Relaxed structures: In0.5Ga0.5As/AlAs on In0.25Ga0.75As(001)

Each layer is strained to the substrate's lattice, and an alloy is one quasirandom cell.

A superlattice of the two layers (Al24As48Ga12In12), relaxed in r2SCAN:
96
Lattice="8.1459 0 0 0 8.1459 0 0 0 34.6362" pbc="T T T"
Ga 4.087 4.089 0.692
Ga 8.125 4.093 0.69
Ga 4.091 8.128 0.706
In 8.124 8.135 0.757
As 2.034 4.077 2.04
As 6.103 4.15 2.12
As 2.156 0.005 2.17
As 5.985 8.059 2.251
In 2.085 2.085 3.714
In 6.068 2.074 3.715
In 2.075 6.07 3.71
Ga 6.065 6.063 3.667
As 8.027 6.105 5.116
As 4.188 6 5.246
As 0.004 2.029 5.254
As 4.077 2.145 5.384
Ga 4.116 4.115 6.807
In 8.107 4.111 6.791
In 4.112 8.106 6.802
In 8.099 8.097 6.798
As 2.14 4.181 8.236
As 6.008 4.077 8.356
As 2.033 8.037 8.355
As 6.105 0.005 8.475
In 2.074 2.073 9.785
Ga 6.069 2.078 9.807
Ga 2.078 6.069 9.778
Ga 6.077 6.077 9.791
As 0.004 5.999 11.113
As 8.042 2.152 11.226
As 4.079 6.103 11.237
As 4.176 2.037 11.351
In 8.111 8.11 12.642
Ga 4.106 4.108 12.691
Ga 8.106 4.116 12.666
Ga 4.116 8.105 12.69
As 2.027 4.079 14.003
As 2.126 0 14.081
As 6.112 4.187 14.132
As 6.03 8.032 14.209
In 2.054 2.062 15.647
In 6.096 2.056 15.651
In 2.05 6.09 15.653
Ga 6.092 6.09 15.69
As 0.002 2.038 17.248
As 4.156 6.09 17.202
As 8.059 6.106 17.169
As 4.074 2.05 17.282
Al 4.089 4.088 18.623
Al 8.129 4.088 18.588
Al 4.089 8.127 18.592
Al 8.129 8.128 18.582
As 2.028 4.092 19.978
As 6.118 4.075 20.013
As 2.034 8.124 19.965
As 6.112 8.142 20
Al 2.034 2.033 21.352
Al 6.113 2.033 21.388
Al 2.033 6.111 21.387
Al 6.113 6.111 21.396
As 0.009 2.034 22.768
As 4.064 2.035 22.763
As 0.003 6.11 22.783
As 4.071 6.109 22.778
Al 0.003 0.002 24.164
Al 4.07 0.002 24.163
Al 0.003 4.069 24.165
Al 4.07 4.07 24.163
As 2.035 0.001 25.556
As 6.111 0.002 25.552
As 2.037 4.072 25.56
As 6.11 4.071 25.556
Al 2.034 2.034 26.947
Al 6.112 2.034 26.947
Al 2.035 6.112 26.948
Al 6.111 6.112 26.947
As 0.001 2.035 28.343
As 4.072 2.028 28.331
As 0.002 6.111 28.347
As 4.071 6.118 28.335
Al 0.003 0.003 29.743
Al 4.07 0.003 29.74
Al 0.003 4.07 29.736
Al 4.07 4.07 29.705
As 2.037 0.009 31.146
As 6.109 0.003 31.131
As 2.055 4.065 31.115
As 6.091 4.071 31.099
Al 2.052 2.051 32.543
Al 6.096 2.051 32.509
Al 2.05 6.096 32.508
Al 6.096 6.096 32.499
As 8.142 6.034 33.845
As 4.094 2.033 33.946
As 8.128 2.118 33.878
As 4.077 6.112 33.911
